Relaxed structures: I4/mcm Ta5Si3(110) on R-3m RbLaSe2(10-11)

4 cells of Ta5Si3(110) on 4 of RbLaSe2(10-11), with [001] along [2-31-1]; the film is strained by +4.2% and −4.5% in the plane and +0.4% along its normal. The learned potential PET-MAD placed the film on the substrate, for up to three pairs of terminations. DFT then relaxed up to 6 Å on each side of the interface, with the rest of the substrate held and the rest of the film rigid, and the same atoms of each slab alone.

The interface (20 La, 20 Rb, 40 Se, 48 Si and 80 Ta atoms), relaxed in r2SCAN+rVV10:
208
Lattice="-6.6642 -7.9898 0 11.107 -7.9898 0 0 0 46.08" pbc="T T F"
Rb -0.035 -10.835 6.573
Rb -2.257 -2.845 6.573
Se -2.178 -8.46 7.464
Se 2.178 -8.526 7.5
Se 6.708 -8.46 7.464
Se -0.044 -0.536 7.5
La -4.462 -7.043 8.578
La 4.424 -7.043 8.578
La 0.017 -6.945 8.623
La 8.903 -6.945 8.623
Se -2.25 -5.034 9.424
Se 6.635 -5.034 9.424
Se 4.471 -13.087 9.472
Se 2.25 -5.097 9.472
Rb 2.268 -10.557 10.283
Rb -2.266 -10.537 10.266
Rb 6.62 -10.537 10.266
Rb 0.047 -2.567 10.283
Se -4.434 -8.017 11.319
Se -0.008 -8.017 11.324
Se 4.452 -8.017 11.319
Se 8.877 -8.017 11.324
La 4.443 -14.146 12.256
La -2.221 -6.156 12.256
La 2.221 -6.157 12.256
La 6.664 -6.157 12.256
Se 2.221 -12.347 13.262
Se 6.664 -12.347 13.262
Se 0 -4.357 13.262
Se 4.443 -4.357 13.262
Rb 0 -9.843 14.154
Rb 4.443 -9.843 14.154
Rb 8.886 -9.843 14.154
Rb 2.221 -1.853 14.154
Se 4.443 -15.328 15.047
Se -2.221 -7.338 15.047
Se 2.221 -7.338 15.047
Se 6.664 -7.338 15.047
La 2.221 -13.529 16.053
La -4.443 -5.539 16.053
La 0 -5.539 16.053
La 4.443 -5.539 16.053
Se 0 -11.729 17.06
Se 4.443 -11.729 17.06
Se -2.221 -3.739 17.06
Se 2.221 -3.74 17.06
Rb -2.221 -9.225 17.952
Rb 2.221 -9.225 17.952
Rb 6.664 -9.225 17.952
Rb 0 -1.235 17.952
Se -4.443 -6.721 18.844
Se 0 -6.721 18.844
Se 4.443 -6.721 18.844
Se 8.886 -6.721 18.844
La 2.208 -4.884 19.761
La 4.493 -12.926 19.884
La -2.22 -4.923 19.857
La 6.66 -4.936 19.877
Se 2.235 -11.267 21.012
Se 6.707 -11.057 20.967
Se 0.075 -3.411 21.048
Se 4.312 -3.369 21.173
Rb -0.025 -8.855 21.353
Rb 9.189 -8.648 21.48
Rb 4.248 -8.743 21.563
Se 6.74 -6.406 22.346
Se -2.296 -6.326 22.459
Se 4.653 -14.116 22.595
Rb -4.836 -8.978 22.725
Se 1.871 -7.171 23.567
La 6.967 -12.48 23.69
La 2.357 -12.773 23.788
La 4.224 -5.286 23.759
Rb 6.605 -8.898 24.074
La -0.056 -4.957 24.054
Rb -1.516 -8.767 24.232
Se -1.408 -2.255 24.279
Se -0.218 -11.573 24.47
Se 2.468 -3.19 25.223
Se 4.6 -11.192 25.319
Ta 1.664 -7.32 26.413
Ta 5.493 -13.39 26.622
Ta 0.427 -13.049 26.595
Ta -1.765 -11.305 26.625
Si 1.151 -10.025 26.633
Ta 8.82 -9.311 26.578
Ta 3.828 -9.025 26.634
Si -6.032 -8.006 26.581
Ta -3.387 -6.919 26.645
Si 4.388 -6.265 26.6
Si -2.839 -4.253 26.585
Ta 0 -2.859 26.55
Ta -0.658 -5.526 27.337
Ta 2.303 -4.789 27.34
Ta 2.863 -14.695 27.391
Ta 2.963 -11.794 27.428
Ta 6.315 -10.659 27.423
Ta -4.138 -9.585 27.493
Ta 6.363 -7.715 27.547
Ta -0.81 -8.567 27.609
Ta 0.247 -11.135 28.929
Si 0.966 -6.802 28.897
Ta 5.226 -5.142 28.938
Si 0.725 -3.492 28.931
Ta -1.933 -3.178 28.884
Ta -0.323 -1.114 28.924
Si 4.881 -12.647 28.978
Si -2.332 -10.631 29.005
Si 4.56 -9.556 28.993
Ta 1.951 -9.188 29.015
Si 8.204 -8.732 28.996
Si -2.769 -7.642 29
Ta -5.311 -7.135 29.005
Ta 3.56 -7.134 28.957
Si 7.809 -5.617 28.975
Ta -3.639 -5.14 28.965
Ta -0.818 -5.621 30.343
Ta 2.986 -14.69 30.397
Ta 3.049 -11.569 30.423
Ta 6.35 -10.714 30.401
Ta -4.179 -9.553 30.421
Ta -0.876 -8.701 30.423
Ta 6.378 -7.572 30.416
Ta 2.42 -4.725 30.389
Si 1.05 -10.179 31.293
Si -6.187 -8.168 31.283
Si 4.397 -6.145 31.271
Si -2.742 -4.12 31.257
Ta 5.451 -13.368 31.447
Ta 0.572 -12.927 31.449
Ta 8.809 -9.357 31.447
Ta 1.587 -7.361 31.435
Ta 0.011 -2.949 31.417
Ta -1.769 -11.374 31.454
Ta 3.92 -8.922 31.463
Ta -3.286 -6.898 31.465
Si 3.025 -13.137 32.494
Si 4.69 -11.14 32.474
Si -2.53 -9.143 32.474
Si 6.357 -9.142 32.494
Si -0.863 -7.144 32.494
Si 8.022 -7.145 32.474
Si 0.802 -5.148 32.474
Si 2.469 -3.149 32.494
Ta 3.797 -15.362 33.52
Ta 7.129 -11.367 33.52
Ta 2.248 -10.912 33.52
Ta -0.09 -9.37 33.52
Ta -4.972 -8.915 33.52
Ta 5.58 -6.917 33.52
Ta 3.242 -5.375 33.52
Ta -1.64 -4.92 33.52
Si -0.587 -12.14 33.689
Si 2.745 -8.145 33.689
Si -4.475 -6.147 33.689
Si -1.143 -2.153 33.689
Ta 1.415 -13.553 34.548
Ta 4.632 -12.721 34.549
Ta -2.587 -10.724 34.549
Ta 4.748 -9.558 34.548
Ta 7.965 -8.726 34.549
Ta -2.472 -7.561 34.548
Ta 0.745 -6.729 34.549
Ta 0.86 -3.566 34.548
Si 3.171 -14.763 35.998
Si 2.865 -11.521 35.996
Ta 0.267 -11.171 36.013
Si 6.503 -10.769 35.998
Si -4.354 -9.523 35.996
Ta 1.889 -9.114 36.009
Si -0.717 -8.771 35.998
Si 6.197 -7.526 35.996
Ta 3.599 -7.176 36.013
Ta -5.33 -7.116 36.009
Si -1.022 -5.529 35.996
Ta -3.621 -5.179 36.013
Ta 5.221 -5.119 36.009
Si 2.615 -4.776 35.998
Ta -1.998 -3.121 36.009
Ta -0.289 -1.184 36.013
Ta 1.41 -13.544 37.443
Ta 4.644 -12.722 37.431
Ta -2.576 -10.725 37.431
Ta 4.742 -9.549 37.443
Ta 7.976 -8.727 37.431
Ta -2.478 -7.552 37.443
Ta 0.756 -6.73 37.431
Ta 0.854 -3.557 37.443
Ta 3.779 -15.34 38.441
Si -0.596 -12.144 38.431
Ta 7.111 -11.345 38.441
Ta 2.281 -10.934 38.442
Ta -0.108 -9.348 38.441
Ta -4.939 -8.937 38.442
Si 2.736 -8.149 38.431
Ta 5.613 -6.939 38.442
Si -4.483 -6.152 38.431
Ta 3.224 -5.353 38.441
Ta -1.607 -4.942 38.442
Si -1.151 -2.157 38.431
Si 3.034 -13.138 39.542
Si 6.366 -9.143 39.542
Si -0.853 -7.145 39.542
Si 2.479 -3.151 39.542
Si 4.694 -11.143 39.551
Si -2.526 -9.146 39.551
Si 8.026 -7.149 39.551
Si 0.806 -5.151 39.551

The strained slab of I4/mcm Ta5Si3(110) alone (48 Si and 80 Ta atoms), relaxed in r2SCAN+rVV10:
128
Lattice="-6.6642 -7.9898 0 11.107 -7.9898 0 0 0 26.88" pbc="T T F"
Si 1.087 -10.156 6.929
Si -6.13 -8.156 6.929
Si 4.421 -6.159 6.928
Si -2.801 -4.164 6.928
Ta 5.506 -13.303 7.006
Ta 0.546 -13.009 7.002
Ta -1.714 -11.304 7.006
Ta 8.837 -9.307 7.004
Ta 3.879 -9.016 7.004
Ta 1.618 -7.31 7.004
Ta -3.342 -7.017 7.004
Ta -0.008 -3.023 7.002
Ta 2.968 -14.665 7.873
Ta 3.077 -11.655 7.883
Ta 6.303 -10.668 7.876
Ta -4.144 -9.658 7.884
Ta -0.916 -8.669 7.877
Ta 6.412 -7.657 7.881
Ta -0.807 -5.659 7.879
Ta 2.412 -4.68 7.872
Ta 0.241 -11.135 9.341
Ta 1.932 -9.174 9.342
Ta -5.288 -7.176 9.343
Ta 3.572 -7.14 9.339
Ta 5.264 -5.178 9.341
Ta -3.646 -5.143 9.341
Ta -1.955 -3.182 9.341
Ta -0.316 -1.147 9.34
Si 1.183 -13.575 9.374
Si 4.879 -12.722 9.378
Si -2.341 -10.725 9.378
Si 4.515 -9.582 9.375
Si 8.208 -8.731 9.377
Si -2.707 -7.586 9.375
Si 0.99 -6.733 9.376
Si 0.629 -3.586 9.373
Ta 3 -14.712 10.8
Ta 3.062 -11.58 10.805
Ta 6.333 -10.718 10.8
Ta -4.158 -9.582 10.805
Ta -0.887 -8.72 10.801
Ta 6.394 -7.585 10.804
Ta -0.825 -5.588 10.804
Ta 2.445 -4.725 10.799
Si 1.084 -10.153 11.673
Si -6.137 -8.156 11.672
Si 4.416 -6.159 11.672
Si -2.802 -4.16 11.672
Ta 5.47 -13.37 11.845
Ta 0.591 -12.928 11.844
Ta -1.749 -11.372 11.845
Ta 8.803 -9.374 11.845
Ta 3.923 -8.933 11.844
Ta 1.584 -7.377 11.844
Ta -3.296 -6.935 11.845
Ta 0.035 -2.941 11.844
Si 3.032 -13.147 12.892
Si 4.697 -11.15 12.872
Si -2.522 -9.153 12.872
Si 6.364 -9.152 12.892
Si -0.855 -7.155 12.892
Si 8.03 -7.155 12.872
Si 0.81 -5.158 12.872
Si 2.477 -3.16 12.892
Ta 3.805 -15.373 13.917
Ta 7.137 -11.378 13.917
Ta 2.255 -10.922 13.918
Ta -0.083 -9.38 13.917
Ta -4.965 -8.925 13.918
Ta 5.587 -6.927 13.918
Ta 3.249 -5.385 13.917
Ta -1.633 -4.93 13.918
Si -0.58 -12.15 14.087
Si 2.752 -8.155 14.087
Si -4.467 -6.158 14.087
Si -1.135 -2.163 14.087
Ta 1.423 -13.563 14.945
Ta 4.64 -12.732 14.946
Ta -2.58 -10.734 14.946
Ta 4.755 -9.568 14.945
Ta 7.972 -8.737 14.946
Ta -2.465 -7.571 14.945
Ta 0.753 -6.739 14.946
Ta 0.868 -3.576 14.945
Si 3.178 -14.774 16.396
Si 2.873 -11.531 16.393
Ta 0.274 -11.181 16.411
Si 6.511 -10.779 16.396
Si -4.347 -9.534 16.393
Ta 1.896 -9.124 16.407
Si -0.709 -8.781 16.396
Si 6.205 -7.536 16.393
Ta 3.606 -7.186 16.411
Ta -5.323 -7.127 16.407
Si -1.015 -5.539 16.393
Ta -3.613 -5.189 16.411
Ta 5.229 -5.129 16.407
Si 2.623 -4.787 16.396
Ta -1.991 -3.132 16.407
Ta -0.281 -1.194 16.411
Ta 1.417 -13.554 17.84
Ta 4.651 -12.732 17.829
Ta -2.568 -10.735 17.829
Ta 4.749 -9.56 17.84
Ta 7.984 -8.738 17.829
Ta -2.47 -7.562 17.84
Ta 0.764 -6.74 17.829
Ta 0.862 -3.567 17.84
Ta 3.786 -15.35 18.839
Si -0.588 -12.155 18.828
Ta 7.119 -11.355 18.839
Ta 2.288 -10.945 18.839
Ta -0.101 -9.358 18.839
Ta -4.931 -8.947 18.839
Si 2.744 -8.16 18.828
Ta 5.62 -6.95 18.839
Si -4.476 -6.162 18.828
Ta 3.231 -5.363 18.839
Ta -1.599 -4.952 18.839
Si -1.143 -2.167 18.828
Si 3.042 -13.148 19.939
Si 4.701 -11.154 19.948
Si -2.518 -9.156 19.948
Si 6.374 -9.153 19.939
Si -0.846 -7.156 19.939
Si 8.033 -7.159 19.948
Si 0.814 -5.161 19.948
Si 2.486 -3.161 19.939

The interface (20 La, 20 Rb, 40 Se, 48 Si and 80 Ta atoms), relaxed in r2SCAN+rVV10:
208
Lattice="-6.6642 -7.9898 0 11.107 -7.9898 0 0 0 46.08" pbc="T T F"
Rb -0.035 -10.835 6.826
Rb -2.257 -2.845 6.826
Se -2.178 -8.46 7.717
Se 6.708 -8.46 7.717
Se 2.178 -8.526 7.753
Se -0.044 -0.536 7.753
La -4.462 -7.043 8.832
La 4.424 -7.043 8.832
La 0.017 -6.945 8.876
La 8.903 -6.945 8.876
Se 4.471 -13.087 9.725
Se 2.25 -5.097 9.725
Se -2.25 -5.034 9.677
Se 6.635 -5.034 9.677
Rb 2.268 -10.557 10.536
Rb -2.266 -10.537 10.519
Rb 6.62 -10.537 10.519
Rb 0.047 -2.567 10.536
Se -4.434 -8.017 11.572
Se -0.008 -8.017 11.577
Se 4.452 -8.017 11.572
Se 8.877 -8.017 11.577
La 4.443 -14.146 12.509
La -2.221 -6.156 12.509
La 2.221 -6.157 12.509
La 6.664 -6.157 12.509
Se 2.221 -12.347 13.516
Se 6.664 -12.347 13.516
Se 0 -4.357 13.516
Se 4.443 -4.357 13.516
Rb 0 -9.843 14.408
Rb 4.443 -9.843 14.408
Rb 8.886 -9.843 14.408
Rb 2.221 -1.853 14.408
Se 4.443 -15.328 15.3
Se -2.221 -7.338 15.3
Se 2.221 -7.338 15.3
Se 6.664 -7.338 15.3
La 2.221 -13.529 16.306
La -4.443 -5.539 16.306
La 0 -5.539 16.306
La 4.443 -5.539 16.306
Se 0 -11.729 17.313
Se 4.443 -11.729 17.313
Se -2.221 -3.739 17.313
Se 2.221 -3.74 17.313
Rb -2.221 -9.225 18.205
Rb 2.221 -9.225 18.205
Rb 6.664 -9.225 18.205
Rb 0 -1.235 18.205
Se -4.443 -6.721 19.097
Se 0 -6.721 19.097
Se 4.443 -6.721 19.097
Se 8.886 -6.721 19.097
La 4.455 -12.959 20.138
La -2.26 -4.984 20.139
La 2.307 -4.916 20.134
La 6.621 -4.971 20.191
Se 2.218 -11.262 21.187
Se 0.018 -3.202 21.202
Rb 8.79 -8.827 21.289
Se 6.624 -11.29 21.369
Se 4.492 -3.26 21.504
Rb 0.215 -8.72 21.573
Rb 4.42 -8.866 22.209
Rb -4.505 -8.725 22.257
Se -2.243 -6.326 22.711
Se 4.287 -14.353 22.823
Se 2.361 -6.409 22.767
Se 6.634 -6.422 22.87
La 0.136 -4.859 23.697
La 2.093 -12.685 23.907
La 6.297 -12.63 24.268
Rb -1.199 -8.923 24.433
Rb 8.906 -8.78 24.351
La 4.409 -4.925 24.461
Se 1.979 -2.838 25.059
Se 5.611 -9.643 25.249
Se 1.749 -9.972 25.284
Se -1.988 -3.995 25.489
Ta 3.66 -11.107 26.694
Ta 4.055 -8.051 26.696
Ta 6.854 -6.969 26.72
Ta 0.534 -11.995 26.764
Ta -3.842 -9.036 26.759
Ta -3.275 -6.179 26.798
Ta -0.069 -2.241 26.76
Ta -0.236 -5.506 26.926
Si 2.193 -6.39 27.139
Si -1.813 -10.731 27.302
Si 5.64 -12.705 27.36
Si 9.02 -8.556 27.464
Ta 2.762 -13.705 27.663
Ta 1.438 -8.931 27.742
Ta 2.262 -3.84 27.682
Ta 6.221 -9.886 27.817
Ta -5.975 -7.426 27.76
Ta 4.664 -5.396 27.792
Ta -1.281 -8.067 27.894
Ta -2.552 -3.393 27.912
Si 2.063 -11.428 28.713
Si 3.768 -9.582 28.746
Si 5.462 -7.627 28.781
Si -1.85 -5.69 28.849
Si 7.073 -5.561 28.811
Si -0.146 -3.698 28.816
Si 1.415 -1.649 28.791
Si -3.604 -7.612 28.868
Ta 4.485 -11.842 29.72
Ta -0.397 -11.281 29.701
Ta 3.027 -7.355 29.74
Ta 0.643 -5.957 29.697
Ta -2.792 -9.862 29.755
Ta 7.872 -7.802 29.771
Ta -4.303 -5.356 29.762
Ta -0.978 -1.421 29.777
Si 3.94 -14.595 29.94
Si 7.339 -10.591 30.021
Si 0.134 -8.604 29.989
Si 3.402 -4.622 29.962
Ta 2.012 -13.102 30.799
Ta 2.146 -9.997 30.818
Ta 5.336 -9.18 30.822
Ta 5.446 -5.985 30.818
Ta -1.795 -4.058 30.843
Ta 1.423 -3.22 30.829
Ta -5.176 -8.045 30.859
Ta -1.9 -7.221 30.868
Ta 4.85 -13.627 32.285
Si 0.227 -11.968 32.285
Ta 6.464 -11.572 32.285
Si 3.863 -11.238 32.284
Ta -0.755 -9.574 32.285
Ta 8.182 -9.632 32.285
Si -3.357 -9.241 32.284
Si 3.56 -7.974 32.285
Ta 0.962 -7.634 32.285
Ta 9.797 -7.577 32.285
Si 7.195 -7.244 32.284
Si -3.66 -5.976 32.285
Ta 2.577 -5.579 32.285
Si -0.025 -5.246 32.284
Ta 4.294 -3.639 32.285
Si -0.328 -1.981 32.285
Ta 1.992 -13.177 33.737
Ta 2.101 -10.026 33.739
Ta 5.324 -9.183 33.737
Ta -5.119 -8.028 33.739
Ta -1.896 -7.185 33.737
Ta 5.433 -6.031 33.739
Ta -1.787 -4.034 33.739
Ta 1.436 -3.19 33.737
Si 3.989 -14.597 34.607
Si 7.321 -10.603 34.607
Si 0.102 -8.605 34.607
Si 3.434 -4.61 34.607
Ta 4.482 -11.822 34.764
Ta -0.388 -11.38 34.766
Ta -2.738 -9.825 34.764
Ta 7.814 -7.827 34.764
Ta 2.944 -7.385 34.766
Ta 0.594 -5.83 34.764
Ta -4.275 -5.388 34.766
Ta -0.943 -1.393 34.766
Si 2.047 -11.603 35.847
Si 3.712 -9.605 35.829
Si -3.507 -7.608 35.829
Si 5.379 -7.609 35.847
Si -1.841 -5.611 35.847
Si 7.045 -5.61 35.829
Si -0.175 -3.613 35.829
Si 1.491 -1.616 35.847
Ta 2.82 -13.85 36.784
Ta 6.152 -9.855 36.784
Ta 1.273 -9.356 36.782
Ta -1.067 -7.858 36.784
Ta -5.947 -7.359 36.782
Ta 4.605 -5.361 36.782
Ta 2.265 -3.863 36.784
Ta -2.615 -3.364 36.782
Si 5.652 -12.603 36.96
Si -1.568 -10.606 36.96
Si 8.984 -8.609 36.96
Si 1.764 -6.611 36.96
Ta 0.423 -12.003 37.95
Ta 3.755 -8.008 37.95
Ta -3.465 -6.01 37.95
Ta -0.133 -2.016 37.95
Ta 3.67 -11.198 37.955
Ta -3.55 -9.201 37.955
Ta 7.002 -7.203 37.955
Ta -0.218 -5.206 37.955
Ta 4.805 -13.575 39.176
Ta 6.507 -11.621 39.17
Ta -0.713 -9.624 39.17
Ta 8.137 -9.58 39.176
Ta 0.918 -7.583 39.176
Ta 9.839 -7.626 39.17
Ta 2.619 -5.629 39.17
Ta 4.25 -3.588 39.176
Si 2.206 -13.233 39.334
Si 1.884 -9.967 39.331
Si 5.538 -9.239 39.334
Si -5.336 -7.97 39.331
Si -1.682 -7.241 39.334
Si 5.216 -5.972 39.331
Si -2.004 -3.975 39.331
Si 1.65 -3.246 39.334

The strained slab of I4/mcm Ta5Si3(110) alone (48 Si and 80 Ta atoms), relaxed in r2SCAN+rVV10:
128
Lattice="-6.6642 -7.9898 0 11.107 -7.9898 0 0 0 25.6" pbc="T T F"
Ta 0.614 -12.117 6.535
Ta 3.489 -11.088 6.535
Ta -3.732 -9.089 6.534
Ta 3.95 -8.123 6.534
Ta 6.823 -7.09 6.535
Ta -3.27 -6.124 6.534
Ta -0.396 -5.095 6.535
Ta 0.06 -2.129 6.535
Si 5.666 -12.598 7.055
Si -1.56 -10.604 7.055
Si 8.995 -8.605 7.055
Si 1.782 -6.604 7.055
Ta 2.747 -13.845 7.498
Ta 6.081 -9.849 7.498
Ta 1.359 -9.356 7.497
Ta -1.141 -7.855 7.498
Ta -5.862 -7.358 7.498
Ta 4.688 -5.364 7.499
Ta 2.194 -3.855 7.498
Ta -2.53 -3.367 7.497
Si 2.052 -11.601 8.559
Si 3.72 -9.604 8.574
Si -3.501 -7.606 8.574
Si 5.385 -7.607 8.559
Si -1.834 -5.61 8.559
Si 7.05 -5.608 8.576
Si -0.168 -3.611 8.574
Si 1.496 -1.613 8.56
Ta 4.491 -11.857 9.456
Ta -0.387 -11.345 9.457
Ta -2.729 -9.859 9.457
Ta 7.824 -7.861 9.457
Ta 2.946 -7.352 9.458
Ta 0.605 -5.865 9.456
Ta -4.273 -5.354 9.458
Ta -0.942 -1.359 9.458
Si 3.996 -14.598 9.684
Si 7.33 -10.602 9.684
Si 0.11 -8.605 9.684
Si 3.441 -4.61 9.684
Ta 2.002 -13.193 10.58
Ta 2.104 -10.009 10.58
Ta 5.334 -9.2 10.58
Ta -5.116 -8.011 10.58
Ta -1.886 -7.201 10.58
Ta 5.435 -6.014 10.58
Ta -1.784 -4.017 10.58
Ta 1.447 -3.206 10.58
Ta 4.856 -13.627 12.01
Si 0.234 -11.969 12.011
Ta 6.471 -11.572 12.01
Si 3.869 -11.239 12.01
Ta -0.749 -9.575 12.01
Ta 8.188 -9.632 12.01
Si -3.351 -9.241 12.01
Si 3.566 -7.974 12.011
Ta 0.968 -7.635 12.01
Ta 9.803 -7.577 12.01
Si 7.201 -7.244 12.01
Si -3.654 -5.976 12.011
Ta 2.583 -5.58 12.01
Si -0.018 -5.246 12.01
Ta 4.3 -3.64 12.01
Si -0.322 -1.982 12.011
Ta 1.998 -13.178 13.463
Ta 2.107 -10.026 13.464
Ta 5.33 -9.183 13.463
Ta -5.113 -8.029 13.464
Ta -1.89 -7.185 13.463
Ta 5.439 -6.031 13.464
Ta -1.781 -4.034 13.464
Ta 1.442 -3.19 13.463
Si 3.995 -14.598 14.332
Si 7.327 -10.603 14.332
Si 0.108 -8.605 14.332
Si 3.44 -4.611 14.332
Ta 4.488 -11.822 14.489
Ta -0.382 -11.38 14.491
Ta -2.732 -9.825 14.489
Ta 7.82 -7.828 14.489
Ta 2.95 -7.386 14.491
Ta 0.6 -5.83 14.489
Ta -4.269 -5.388 14.491
Ta -0.937 -1.393 14.491
Si 2.053 -11.604 15.572
Si 3.719 -9.605 15.555
Si -3.501 -7.608 15.555
Si 5.385 -7.609 15.572
Si -1.835 -5.611 15.572
Si 7.051 -5.611 15.555
Si -0.169 -3.613 15.555
Si 1.498 -1.617 15.572
Ta 2.826 -13.85 16.509
Ta 6.159 -9.856 16.509
Ta 1.279 -9.356 16.507
Ta -1.061 -7.858 16.509
Ta -5.941 -7.359 16.507
Ta 4.611 -5.362 16.507
Ta 2.271 -3.863 16.509
Ta -2.609 -3.364 16.507
Si 5.658 -12.604 16.685
Si -1.562 -10.606 16.685
Si 8.99 -8.609 16.685
Si 1.77 -6.611 16.685
Ta 0.429 -12.003 17.675
Ta 3.676 -11.199 17.681
Ta -3.544 -9.201 17.681
Ta 3.761 -8.008 17.675
Ta 7.008 -7.204 17.681
Ta -3.459 -6.011 17.675
Ta -0.212 -5.206 17.681
Ta -0.127 -2.016 17.675
Ta 4.811 -13.575 18.902
Ta 6.513 -11.621 18.896
Ta -0.707 -9.624 18.896
Ta 8.144 -9.58 18.902
Ta 0.924 -7.583 18.902
Ta 9.845 -7.627 18.896
Ta 2.625 -5.629 18.896
Ta 4.256 -3.588 18.902
Si 2.212 -13.234 19.059
Si 1.89 -9.967 19.056
Si 5.544 -9.239 19.059
Si -5.33 -7.97 19.056
Si -1.676 -7.241 19.059
Si 5.222 -5.972 19.056
Si -1.997 -3.975 19.056
Si 1.657 -3.246 19.059
